Relaxed point defects in Cu2MoO4 (Fddd)

Each is one defect in a periodic cell, named by the atoms that it adds and removes. Nearby atoms may have rearranged, and its site needn't be the most stable one. Unless it was free, the lattice is the bulk crystal's, which may come from another functional.

Sn in place of one Mo atom (Cu20Mo9O40Sn, charge -2), loosely relaxed in r2SCAN:
70
Lattice="0 0 9.9495 -8.9169 -4.63 4.9747 4.4584 -9.26 4.9747" pbc="T T T"
O -2.315 -2.426 2.195
Cu -1.095 -1.103 2.387
Cu 0.997 -3.378 2.542
O -0.048 -6.709 4.829
O -2.198 -4.89 4.817
O -6.86 -4.477 4.809
Cu 1.267 -7.955 4.928
Cu -3.531 -3.66 4.922
Cu -0.957 -1.034 4.967
Cu -5.619 -5.765 5.058
O 0.167 -2.469 5.107
O 2.148 -4.495 5.267
Mo 1.123 -3.439 6.247
Mo -3.353 -8.117 6.253
O -4.317 -9.148 7.325
O -2.304 -7.14 7.309
O 0.066 -4.402 7.311
Cu -1.134 -5.757 7.4
Cu 1.231 -8.192 7.536
Cu -3.417 -3.428 7.533
O -0.031 -9.49 7.609
O -6.582 -6.797 7.631
O -2.181 -2.108 7.598
O -0.134 -0.183 7.592
O 2.326 -6.757 7.667
O -4.548 -4.834 7.66
Mo -1.094 -10.44 8.677
Mo -5.586 -5.81 8.726
Mo -1.135 -1.149 8.673
O -2.052 -9.375 9.733
O -0.176 -2.207 9.736
O -4.288 -11.718 9.778
O -0.146 -11.46 9.787
O -4.614 -6.835 9.811
O -6.56 -4.809 9.8
Cu -3.365 -8.142 9.879
Cu 1.123 -3.455 9.874
Cu -5.528 -10.429 10.034
Cu -1.107 -5.773 10.003
O 2.17 -9.055 10.089
O 0.163 -7.059 10.097
O -2.397 -4.506 10.093
O -4.387 -2.499 10.092
Sn -3.343 -12.723 11.184
Mo 1.132 -8.103 11.164
Mo -3.358 -3.46 11.165
O 0.099 -9.148 12.144
Cu -1.134 -10.459 12.342
O 2.079 -7.134 12.315
O -6.822 -7.044 12.292
O -4.307 -4.425 12.318
Cu -5.648 -5.655 12.434
Cu -3.201 -8.233 12.491
O -4.33 -13.69 12.588
O -2.364 -11.758 12.595
O -4.566 -9.413 12.615
O -2.018 -6.869 12.608
O -0.203 -4.725 12.619
Mo -5.559 -10.406 13.706
Mo -1.117 -5.798 13.696
Cu -3.351 -12.74 14.339
O 2.361 -9.395 14.75
O -4.584 -11.397 14.787
O -6.542 -9.389 14.791
Cu -1.235 -10.496 14.92
O -2.386 -9.086 15.068
O -4.388 -7.077 15.217
Cu -5.505 -10.526 17.412
O -2.095 -11.404 17.544
Cu -3.336 -12.747 17.984

Sn in place of one Mo atom (Cu20Mo9O40Sn), loosely relaxed in r2SCAN:
70
Lattice="0 0 9.9495 -8.9169 -4.63 4.9747 4.4584 -9.26 4.9747" pbc="T T T"
O -2.338 -2.385 2.212
Cu -1.144 -1.027 2.398
Cu 1.067 -3.45 2.543
O -0.008 -6.705 4.838
O -2.19 -4.915 4.811
O -6.895 -4.442 4.785
Cu 1.306 -7.954 4.931
Cu -3.53 -3.689 4.908
Cu -5.632 -5.71 5.041
Cu -1.044 -1.067 5.017
O 0.114 -2.471 5.094
O 2.126 -4.472 5.268
Mo -3.381 -8.066 6.235
Mo 1.093 -3.415 6.239
O -4.353 -9.086 7.31
O -2.336 -7.093 7.295
O 0.06 -4.366 7.333
Cu -1.19 -5.685 7.409
Cu -3.405 -3.449 7.547
Cu 1.307 -8.278 7.559
O -6.579 -6.799 7.614
O 2.374 -6.808 7.578
O -4.591 -4.818 7.571
O -0.003 -9.52 7.719
O -2.209 -2.102 7.717
O -0.139 -0.173 7.654
Mo -5.568 -5.808 8.683
Mo -1.089 -10.462 8.751
Mo -1.128 -1.152 8.751
O -4.318 -11.711 9.748
O -4.557 -6.815 9.73
O -2.036 -9.404 9.82
O -6.544 -4.808 9.781
Cu 1.092 -3.52 9.842
O -0.156 -2.213 9.786
O -0.184 -11.51 9.868
Cu -3.304 -8.113 9.862
Cu -5.58 -10.441 10.017
Cu -1.151 -5.759 10.043
O 2.136 -9.035 10.1
O 0.124 -7.047 10.136
O -2.437 -4.482 10.142
O -4.412 -2.462 10.104
Sn -3.373 -12.688 11.183
Mo 1.105 -8.08 11.19
Mo -3.392 -3.419 11.195
O 0.09 -9.132 12.185
O 2.07 -7.106 12.327
O -6.845 -6.997 12.252
Cu -1.186 -10.416 12.352
Cu -5.697 -5.591 12.381
O -4.35 -4.36 12.37
Cu -3.135 -8.316 12.507
O -4.319 -13.673 12.615
O -2.391 -11.737 12.611
O -4.548 -9.452 12.556
O -1.99 -6.912 12.631
O -0.19 -4.745 12.61
Mo -5.547 -10.442 13.64
Mo -1.091 -5.819 13.698
Cu -3.334 -12.761 14.305
O -4.57 -11.429 14.735
O -6.554 -9.432 14.701
O 2.421 -9.39 14.87
Cu -1.239 -10.442 14.975
O -2.411 -9.052 15.061
O -4.41 -7.042 15.178
Cu -5.585 -10.42 17.358
O -2.119 -11.398 17.603
Cu -3.34 -12.747 18.015

Sn in place of one Mo atom (Cu20Mo9O40Sn, charge -1, atomic moments summing to 1 μB), loosely relaxed in r2SCAN:
70
Lattice="0 0 9.9495 -8.9169 -4.63 4.9747 4.4584 -9.26 4.9747" pbc="T T T"
O -2.312 -2.417 2.181
Cu -1.092 -1.094 2.392
Cu 0.968 -3.349 2.547
O -0.025 -6.695 4.827
O -2.221 -4.925 4.812
O -6.882 -4.472 4.8
Cu 1.299 -7.935 4.924
Cu -3.563 -3.702 4.914
Cu -5.63 -5.755 5.048
Cu -0.944 -1.026 4.98
O 0.196 -2.449 5.098
O 2.153 -4.5 5.267
Mo -3.363 -8.107 6.246
Mo 1.131 -3.439 6.241
O -4.331 -9.136 7.317
O -2.315 -7.135 7.304
O 0.056 -4.391 7.292
Cu -1.146 -5.747 7.39
Cu 1.259 -8.224 7.543
Cu -3.431 -3.428 7.53
O -6.608 -6.765 7.608
O 2.351 -6.78 7.637
O -4.564 -4.835 7.623
O -0.119 -0.193 7.617
O -0.007 -9.512 7.682
O -2.204 -2.105 7.665
Mo -1.09 -10.457 8.719
Mo -5.586 -5.808 8.7
Mo -1.136 -1.152 8.707
O -4.28 -11.728 9.765
O -0.178 -11.494 9.84
O -2.052 -9.396 9.767
O -4.614 -6.85 9.757
O -6.54 -4.796 9.798
O -0.185 -2.209 9.77
Cu -3.354 -8.144 9.868
Cu 1.099 -3.48 9.865
Cu -5.539 -10.451 10.016
Cu -1.126 -5.791 10.008
O 2.19 -9.041 10.1
O 0.161 -7.065 10.111
O -2.417 -4.522 10.106
O -4.395 -2.497 10.099
Sn -3.356 -12.722 11.196
Mo 1.133 -8.104 11.174
Mo -3.364 -3.46 11.172
O 0.108 -9.172 12.137
O -6.807 -7.057 12.295
O 2.072 -7.135 12.338
O -4.313 -4.411 12.343
Cu -1.135 -10.474 12.353
Cu -5.627 -5.675 12.406
Cu -3.18 -8.264 12.492
O -4.326 -13.68 12.623
O -2.369 -11.772 12.618
O -4.55 -9.444 12.591
O -1.992 -6.899 12.605
O -0.224 -4.706 12.625
Mo -5.555 -10.419 13.683
Mo -1.114 -5.808 13.693
Cu -3.317 -12.719 14.342
O -6.55 -9.395 14.738
O -4.575 -11.401 14.782
O 2.399 -9.378 14.793
Cu -1.229 -10.479 14.947
O -2.393 -9.08 15.065
O -4.403 -7.076 15.207
Cu -5.54 -10.492 17.382
O -2.098 -11.417 17.572
Cu -3.321 -12.767 18.026

Mn in place of one Mo atom (Cu20MnMo9O40, charge +1), relaxed in r2SCAN:
70
Lattice="0 0 9.9495 -8.9169 -4.63 4.9747 4.4584 -9.26 4.9747" pbc="T T T"
O -2.28 -2.272 2.228
Cu -1.116 -0.854 2.337
Cu 1.103 -3.579 2.538
O -0.12 -6.856 4.792
O -2.164 -4.908 4.779
Cu -3.482 -3.662 4.859
O 0.232 -2.379 5.127
Cu -0.935 -0.981 5.056
Cu -5.524 -5.514 5.209
O -6.881 -4.334 5.207
Mo -3.36 -8.017 6.22
Mo 1.208 -3.374 6.228
O -4.318 -9.041 7.32
O -2.305 -7.04 7.255
O 0.164 -4.368 7.267
Cu -1.118 -5.661 7.369
Cu 1.144 -8.273 7.546
O -4.614 -4.878 7.52
Cu -3.336 -3.587 7.499
O -0.161 -9.527 7.643
O 2.323 -6.905 7.642
O -6.627 -6.848 7.635
O -0.145 -0.259 7.573
O -2.154 -2.228 7.667
Mo -1.167 -10.519 8.715
Mo -5.593 -5.844 8.659
Mo -1.124 -1.232 8.702
O -4.573 -6.825 9.721
O -0.17 -11.515 9.789
O -2.141 -9.503 9.801
Cu -3.429 -8.227 9.839
O -6.539 -4.817 9.755
Cu 1.024 -3.638 9.847
O -0.112 -2.227 9.757
Cu -0.998 -5.605 10.037
O 2.181 -9.011 10.103
O 0.161 -7.014 10.139
O -2.328 -4.358 10.138
O -4.347 -2.368 10.112
O -4.248 -11.711 10.214
Cu -5.286 -10.246 10.174
O -6.675 -9.035 10.191
Mn -3.32 -12.652 11.216
Mo 1.148 -8.047 11.185
Mo -3.311 -3.323 11.19
O -2.37 -11.73 12.222
Cu -1.204 -10.375 12.239
O 0.117 -9.104 12.178
O -4.236 -13.54 12.295
O 2.124 -7.07 12.302
O -6.734 -6.991 12.287
O -4.285 -4.31 12.315
Cu -5.565 -5.603 12.415
O -4.601 -9.545 12.515
Cu -3.278 -8.302 12.479
O -2.111 -6.919 12.595
O -0.166 -4.867 12.583
Mo -5.579 -10.519 13.649
Mo -1.14 -5.891 13.662
Cu -3.417 -12.861 14.725
O -6.561 -9.492 14.702
O -4.574 -11.473 14.754
O 2.373 -9.476 14.774
Cu 1.057 -8.23 14.852
Cu -1.082 -10.258 14.964
O -2.402 -9.004 15.036
O -4.408 -6.982 15.184
Cu -5.589 -10.338 17.386
Cu -3.34 -12.861 17.525
O -2.171 -11.489 17.574

Mn in place of one Mo atom (Cu20MnMo9O40, charge -1, atomic moments summing to 3.8 μB), loosely relaxed in r2SCAN:
70
Lattice="0 0 9.9495 -8.9169 -4.63 4.9747 4.4584 -9.26 4.9747" pbc="T T T"
O -2.277 -2.319 2.168
Cu -1.057 -0.968 2.347
Cu 0.973 -3.362 2.547
O -0.008 -6.679 4.821
O -2.249 -4.956 4.803
Cu 1.304 -7.937 4.902
O -6.949 -4.386 4.921
Cu -3.599 -3.733 4.903
Cu -0.953 -1.068 5.004
Cu -5.677 -5.655 5.098
O 0.222 -2.477 5.069
Mo -3.406 -8.064 6.232
Mo 1.176 -3.439 6.229
O -4.358 -9.12 7.296
O -2.346 -7.09 7.275
O 0.093 -4.383 7.283
Cu -1.168 -5.7 7.383
Cu 1.237 -8.249 7.517
Cu -3.35 -3.475 7.525
O -6.606 -6.771 7.59
O 2.315 -6.795 7.623
O -4.549 -4.828 7.621
O -0.055 -0.238 7.616
O -0.042 -9.524 7.666
O -2.147 -2.13 7.654
Mo -1.113 -10.469 8.722
Mo -5.593 -5.801 8.681
Mo -1.096 -1.165 8.708
O -4.629 -6.842 9.749
O -0.173 -11.492 9.831
O -2.077 -9.395 9.756
O -6.575 -4.802 9.759
O -0.159 -2.218 9.788
O -4.22 -11.782 9.933
Cu -3.399 -8.166 9.877
Cu 1.085 -3.528 9.867
Cu -1.074 -5.712 10.03
Cu -5.451 -10.477 10.112
O 2.178 -9.077 10.138
O 0.163 -7.048 10.137
O -2.385 -4.447 10.128
O -4.385 -2.414 10.114
O -6.7 -9.146 10.264
Mn -3.345 -12.651 11.195
Mo 1.116 -8.117 11.189
Mo -3.338 -3.372 11.178
O 0.061 -9.187 12.124
Cu -1.221 -10.486 12.285
O -6.768 -7.024 12.258
O -4.292 -4.338 12.34
O 2.062 -7.151 12.354
Cu -5.607 -5.617 12.405
O -4.252 -13.583 12.489
O -2.437 -11.807 12.454
Cu -3.132 -8.335 12.503
O -4.547 -9.47 12.607
O -1.975 -6.935 12.611
O -0.25 -4.697 12.618
Mo -5.569 -10.46 13.672
Mo -1.119 -5.817 13.688
Cu -3.522 -12.916 14.208
O -6.55 -9.429 14.739
O -4.615 -11.472 14.758
O 2.406 -9.378 14.752
Cu -1.184 -10.359 14.909
O -2.427 -9.019 15.034
O -4.468 -7.02 15.228
Cu -5.599 -10.449 17.43
O -2.115 -11.448 17.595
Cu -3.144 -12.945 18.129

Mn in place of one Mo atom (Cu20MnMo9O40, charge -3, atomic moments summing to 3.8 μB), loosely relaxed in r2SCAN:
70
Lattice="0 0 9.9495 -8.9169 -4.63 4.9747 4.4584 -9.26 4.9747" pbc="T T T"
O -1.939 -2.294 2.229
Cu -0.423 -1.248 2.417
Cu 0.946 -3.609 2.562
O -2.399 -4.886 4.696
O -7.124 -4.652 4.849
Cu -3.889 -3.773 4.788
O -0.258 -6.781 4.858
Cu -0.728 -1.005 5.057
O 0.325 -2.569 5.16
Mo 1.44 -3.498 6.188
Mo -3.353 -7.994 6.276
O -2.326 -6.922 7.275
O 0.465 -4.557 7.257
O -4.294 -9.044 7.354
Cu -0.838 -5.852 7.367
O -7.852 -4.787 7.48
O -4.988 -4.59 7.487
Cu -3.81 -3.183 7.459
O -0.12 -0.296 7.526
O -0.505 -9.684 7.61
Cu 0.724 -8.329 7.61
O -2.355 -2.078 7.62
O -6.576 -7.096 7.736
O 2.092 -7.111 7.761
Mo -5.923 -5.656 8.603
Mo -1.202 -1.155 8.618
Mo -1.677 -10.555 8.801
O -4.649 -6.455 9.591
O -0.302 -2.305 9.636
O -2.085 -9.006 9.674
Cu -3.399 -7.764 9.74
O 2.208 -4.906 9.744
O -0.524 -11.536 9.769
Cu 0.913 -3.638 9.838
O -6.79 -4.829 9.895
O -3.336 -11.257 9.955
Cu -0.971 -5.737 10.03
Cu -4.81 -10.123 10.104
O -6.4 -9.129 10.161
O 0.236 -7.108 10.153
O -2.245 -4.432 10.177
O -4.083 -2.232 10.225
O 2.209 -9.198 10.27
Mn -2.915 -12.644 11.202
Mo -3.085 -3.282 11.24
Mo 1.184 -8.139 11.254
O -6.547 -7.012 12.175
O 0.094 -9.067 12.306
O 2.16 -7.105 12.33
Cu -5.506 -5.485 12.334
Cu -3.333 -8.528 12.376
O -4.146 -4.21 12.351
Cu -1.222 -10.323 12.537
O -4.815 -9.638 12.545
O -2.52 -11.553 12.646
O -0.341 -4.914 12.577
O -2.263 -7.041 12.667
Mo -5.772 -10.639 13.677
Mo -1.333 -5.916 13.675
Cu -3.789 -12.823 13.914
O 2.404 -9.267 14.666
O -4.765 -11.515 14.841
Cu 0.967 -8.153 14.89
Cu -5.727 -5.786 14.947
O -2.325 -8.97 15.168
O -4.435 -7.055 15.182
Cu -0.853 -10.101 15.384
O -2.49 -11.387 17.373
Cu -5.491 -10.423 17.441
Cu -2.97 -13.08 18.089

Mn in place of one Mo atom (Cu20MnMo9O40, charge -2, atomic moments summing to 2.9 μB), loosely relaxed in r2SCAN:
70
Lattice="0 0 9.9495 -8.9169 -4.63 4.9747 4.4584 -9.26 4.9747" pbc="T T T"
O -2.286 -2.33 2.178
Cu -1.074 -0.972 2.329
Cu 1.005 -3.389 2.548
O -2.259 -4.958 4.787
Cu 1.277 -7.953 4.921
O -0.018 -6.677 4.851
O -6.891 -4.355 4.949
Cu -3.625 -3.75 4.901
Cu -0.872 -0.989 4.96
Cu -5.638 -5.638 5.122
O 0.249 -2.45 5.084
Mo -3.398 -8.073 6.239
Mo 1.185 -3.432 6.237
O -4.35 -9.135 7.296
O -2.344 -7.092 7.284
O 0.089 -4.383 7.274
Cu -1.168 -5.7 7.387
Cu 1.217 -8.232 7.533
Cu -3.329 -3.492 7.514
O -0.065 -9.507 7.628
O -6.573 -6.805 7.618
O 2.3 -6.785 7.639
O -2.136 -2.136 7.59
O -0.07 -0.228 7.621
O -4.509 -4.853 7.655
Mo -1.122 -10.461 8.705
Mo -5.579 -5.809 8.711
Mo -1.109 -1.173 8.683
O -0.141 -11.47 9.795
O -2.079 -9.387 9.758
O -4.636 -6.844 9.816
O -6.563 -4.792 9.755
O -0.179 -2.243 9.763
O -4.212 -11.785 9.898
Cu -3.419 -8.182 9.898
Cu 1.06 -3.554 9.881
Cu -1.064 -5.711 10.027
Cu -5.433 -10.475 10.112
O 2.196 -9.061 10.14
O 0.16 -7.059 10.127
O -2.383 -4.458 10.138
O -4.375 -2.414 10.096
O -6.689 -9.145 10.276
Mn -3.344 -12.677 11.175
Mo 1.115 -8.123 11.187
Mo -3.345 -3.374 11.175
O 0.059 -9.203 12.111
Cu -1.244 -10.486 12.266
O -6.774 -7.025 12.284
O -4.317 -4.329 12.326
O -4.279 -13.579 12.434
O 2.042 -7.145 12.356
O -2.468 -11.797 12.453
Cu -3.117 -8.35 12.507
Cu -5.672 -5.567 12.457
O -4.562 -9.443 12.63
O -1.955 -6.951 12.614
O -0.234 -4.706 12.63
Mo -5.57 -10.458 13.691
Mo -1.114 -5.824 13.695
Cu -3.512 -12.911 14.215
O 2.358 -9.401 14.717
O -4.609 -11.466 14.762
O -6.564 -9.444 14.776
Cu -1.186 -10.37 14.893
O -2.414 -9.017 15.037
O -4.458 -7.028 15.236
Cu -5.581 -10.477 17.44
O -2.121 -11.424 17.576
Cu -3.198 -12.888 18.074

Mn in place of one Mo atom (Cu20MnMo9O40, atomic moments summing to 0.9 μB), relaxed in r2SCAN:
70
Lattice="0 0 9.9495 -8.9169 -4.63 4.9747 4.4584 -9.26 4.9747" pbc="T T T"
O -2.273 -2.281 2.219
Cu -1.089 -0.885 2.294
Cu 1.122 -3.591 2.535
O -0.11 -6.855 4.791
O -2.159 -4.911 4.783
Cu -3.498 -3.685 4.869
Cu -0.935 -0.983 5.008
O -6.857 -4.309 5.14
O 0.222 -2.394 5.116
Cu -5.568 -5.56 5.198
Mo -3.358 -8.018 6.221
Mo 1.203 -3.371 6.228
O -4.309 -9.046 7.32
O -2.302 -7.037 7.255
O 0.162 -4.364 7.277
Cu -1.125 -5.651 7.377
Cu 1.166 -8.283 7.527
Cu -3.32 -3.598 7.495
O -0.144 -9.533 7.617
O -6.603 -6.866 7.642
O 2.312 -6.889 7.646
O -4.587 -4.892 7.552
O -2.14 -2.236 7.645
O -0.136 -0.265 7.565
Mo -1.15 -10.517 8.701
Mo -5.582 -5.852 8.674
Mo -1.116 -1.237 8.687
O -4.567 -6.836 9.74
O -0.113 -2.236 9.749
O -0.14 -11.503 9.771
O -2.106 -9.483 9.783
O -6.538 -4.834 9.766
Cu 1.045 -3.627 9.847
Cu -3.423 -8.238 9.854
Cu -1.004 -5.612 10.036
O 2.172 -9.021 10.103
O 0.164 -7.01 10.133
O -2.34 -4.374 10.138
O -4.349 -2.371 10.109
O -4.268 -11.732 10.154
Cu -5.319 -10.272 10.183
O -6.676 -9.035 10.201
Mn -3.314 -12.648 11.196
Mo 1.147 -8.048 11.182
Mo -3.316 -3.326 11.188
O -2.331 -11.761 12.238
Cu -1.202 -10.367 12.219
O 0.112 -9.092 12.182
O -4.263 -13.517 12.298
O 2.127 -7.072 12.296
O -6.745 -6.974 12.278
O -4.292 -4.295 12.326
Cu -5.602 -5.563 12.434
O -4.592 -9.541 12.535
Cu -3.257 -8.311 12.478
O -2.109 -6.912 12.598
O -0.161 -4.865 12.581
Mo -5.571 -10.523 13.654
Mo -1.133 -5.889 13.663
Cu -3.411 -12.867 14.725
O -6.548 -9.488 14.711
O 2.361 -9.491 14.747
O -4.574 -11.479 14.762
Cu 1.064 -8.231 14.848
Cu -1.089 -10.266 14.933
O -2.4 -8.999 15.033
O -4.414 -6.986 15.191
Cu -5.582 -10.344 17.405
Cu -3.316 -12.873 17.532
O -2.164 -11.481 17.567

Ti in place of one Mo atom (Cu20Mo9O40Ti, charge -2), loosely relaxed in r2SCAN:
70
Lattice="0 0 9.9495 -8.9169 -4.63 4.9747 4.4584 -9.26 4.9747" pbc="T T T"
O -2.351 -2.422 2.204
Cu -1.137 -1.087 2.352
Cu 0.975 -3.35 2.543
O -0.002 -6.668 4.824
O -2.24 -4.949 4.808
Cu 1.301 -7.932 4.923
Cu -3.572 -3.711 4.919
Cu -0.942 -1.002 4.927
O -6.835 -4.462 5.035
Cu -5.588 -5.751 5.109
O 0.18 -2.437 5.069
O 2.148 -4.46 5.261
Mo -3.339 -8.134 6.231
Mo 1.109 -3.412 6.231
O -4.29 -9.163 7.315
O -2.28 -7.161 7.28
O 0.035 -4.38 7.271
Cu -1.144 -5.752 7.386
Cu 1.211 -8.204 7.519
Cu -3.367 -3.443 7.521
O -0.04 -9.512 7.606
O -6.559 -6.811 7.587
O 2.28 -6.745 7.632
O -4.489 -4.86 7.634
O -2.163 -2.093 7.593
O -0.091 -0.174 7.706
Mo -1.084 -10.434 8.72
Mo -5.567 -5.815 8.683
Mo -1.137 -1.165 8.715
O -6.574 -4.785 9.692
O -0.111 -11.448 9.815
O -2.016 -9.335 9.768
O -4.628 -6.838 9.801
O -0.213 -2.258 9.775
Cu -3.35 -8.118 9.887
Cu 1.085 -3.513 9.885
O -4.299 -11.71 10.003
Cu -1.102 -5.759 10.02
Cu -5.536 -10.411 10.08
O 2.198 -9.013 10.088
O 0.189 -7.023 10.138
O -2.427 -4.531 10.136
O -4.409 -2.515 10.089
Ti -3.345 -12.712 11.191
Mo 1.159 -8.085 11.184
Mo -3.393 -3.465 11.184
O 0.13 -9.15 12.145
Cu -1.115 -10.456 12.302
O -6.859 -7.026 12.302
O -4.359 -4.405 12.35
O -4.36 -13.677 12.368
O -2.341 -11.764 12.381
O 2.103 -7.138 12.359
Cu -3.17 -8.285 12.489
Cu -5.712 -5.623 12.49
O -4.588 -9.411 12.571
O -1.972 -6.924 12.611
O -0.247 -4.683 12.626
Mo -5.575 -10.413 13.663
Mo -1.114 -5.808 13.691
Cu -3.382 -12.771 14.069
O -4.57 -11.428 14.685
O -6.535 -9.399 14.773
O 2.336 -9.421 14.78
Cu -1.224 -10.488 14.874
O -2.386 -9.089 15.018
O -4.383 -7.096 15.206
Cu -5.493 -10.515 17.463
O -2.127 -11.414 17.649
Cu -3.297 -12.776 18.262

Ti in place of one Mo atom (Cu20Mo9O40Ti, atomic moments summing to 2 μB), loosely relaxed in r2SCAN:
70
Lattice="0 0 9.9495 -8.9169 -4.63 4.9747 4.4584 -9.26 4.9747" pbc="T T T"
O -2.358 -2.43 2.239
Cu -1.168 -1.059 2.36
Cu 1.098 -3.451 2.53
O -0.025 -6.701 4.834
O -2.179 -4.874 4.796
Cu 1.248 -7.995 4.94
Cu -3.436 -3.565 4.918
O -6.874 -4.46 4.962
O 0.129 -2.501 5.05
Cu -1.092 -1.152 4.97
Cu -5.64 -5.76 5.067
O 2.133 -4.487 5.222
Mo -3.358 -8.101 6.216
Mo 1.096 -3.451 6.208
O -4.324 -9.118 7.304
O -2.305 -7.146 7.275
O 0.059 -4.401 7.291
Cu -1.134 -5.763 7.397
Cu 1.227 -8.189 7.542
Cu -3.35 -3.47 7.529
O -6.534 -6.809 7.563
O 2.3 -6.728 7.609
O -4.509 -4.856 7.575
O -2.163 -2.108 7.64
O -0.035 -9.489 7.663
O -0.086 -0.173 7.721
Mo -5.548 -5.813 8.653
Mo -1.137 -1.17 8.743
Mo -1.073 -10.415 8.763
O -6.562 -4.775 9.669
O -2.022 -9.342 9.812
O -4.607 -6.814 9.777
O -0.192 -2.232 9.805
O -0.121 -11.416 9.884
Cu -3.319 -8.082 9.883
Cu 1.103 -3.491 9.866
O -4.305 -11.73 9.99
Cu -1.159 -5.812 10.044
Cu -5.549 -10.449 10.069
O 2.158 -9.06 10.118
O 0.157 -7.06 10.142
O -4.392 -2.49 10.093
O -2.435 -4.527 10.154
Ti -3.383 -12.727 11.184
Mo 1.125 -8.101 11.2
Mo -3.393 -3.46 11.198
O 0.099 -9.132 12.208
Cu -1.158 -10.451 12.318
O -6.847 -7.058 12.254
O 2.092 -7.122 12.332
O -4.366 -4.415 12.349
O -4.365 -13.679 12.363
O -2.373 -11.77 12.421
Cu -5.649 -5.704 12.403
O -4.577 -9.419 12.535
Cu -3.202 -8.244 12.509
O -2.008 -6.88 12.627
O -0.168 -4.743 12.605
Mo -5.566 -10.4 13.64
Mo -1.091 -5.798 13.692
Cu -3.28 -12.686 14.037
O -4.537 -11.417 14.661
O -6.526 -9.39 14.741
O 2.344 -9.442 14.823
Cu -1.168 -10.422 14.952
O -2.375 -9.066 15.035
O -4.381 -7.074 15.149
Cu -5.579 -10.426 17.395
O -2.111 -11.424 17.694
Cu -3.267 -12.807 18.257

Ti in place of one Mo atom (Cu20Mo9O40Ti, charge -1, atomic moments summing to 1 μB), relaxed in r2SCAN:
70
Lattice="0 0 9.9495 -8.9169 -4.63 4.9747 4.4584 -9.26 4.9747" pbc="T T T"
O -2.277 -2.372 2.226
Cu -1.055 -1.05 2.422
Cu 1.157 -3.608 2.56
O -0.068 -6.809 4.806
O -2.111 -4.878 4.837
Cu -3.431 -3.631 4.902
O -6.855 -4.396 4.958
Cu -1.049 -1.018 5.046
Cu -5.537 -5.615 5.062
O 2.06 -4.448 5.139
O 0.116 -2.408 5.147
Mo -3.336 -8.007 6.234
Mo 1.133 -3.388 6.217
O -4.318 -9.001 7.328
O -2.27 -7.039 7.272
Cu -1.111 -5.65 7.403
O 0.138 -4.332 7.358
Cu 1.073 -8.173 7.505
Cu -3.352 -3.552 7.514
O -0.154 -9.503 7.575
O -6.545 -6.905 7.645
O 2.206 -6.769 7.637
O -4.567 -4.895 7.565
O -2.167 -2.191 7.656
O -0.044 -0.315 7.663
Mo -1.101 -10.477 8.726
Mo -5.557 -5.865 8.682
Mo -1.114 -1.25 8.727
O -6.57 -4.855 9.728
O -0.036 -11.425 9.778
O -2.044 -9.43 9.805
O -4.555 -6.834 9.778
O -0.181 -2.301 9.809
Cu -3.361 -8.192 9.9
Cu 1.039 -3.636 9.897
Cu -5.605 -10.39 10.04
Cu -1.106 -5.684 10.014
O -4.409 -11.707 10.135
O 0.102 -7.031 10.118
O -2.415 -4.43 10.092
O 2.11 -9.021 10.164
O -4.39 -2.412 10.157
Ti -3.336 -12.649 11.202
Mo 1.101 -8.009 11.214
Mo -3.339 -3.384 11.195
O -6.714 -7.028 12.194
O -2.298 -11.673 12.28
O 0.102 -9.001 12.292
O 2.09 -6.99 12.275
Cu -1.162 -10.302 12.357
Cu -5.549 -5.652 12.395
O -4.267 -4.36 12.366
O -4.23 -13.687 12.472
Cu -3.257 -8.29 12.514
O -4.65 -9.449 12.593
O -0.174 -4.838 12.578
O -2.112 -6.889 12.654
Mo -5.619 -10.477 13.663
Mo -1.116 -5.858 13.69
Cu -3.561 -13.028 14.225
O -4.611 -11.539 14.647
O -6.539 -9.488 14.829
O 2.383 -9.469 14.768
Cu -1.123 -10.312 14.94
Cu 1.184 -8.115 14.852
O -2.401 -9.022 15.063
O -4.347 -6.979 15.161
Cu -5.658 -10.23 17.399
O -2.126 -11.525 17.689
Cu -3.078 -13.088 18.121
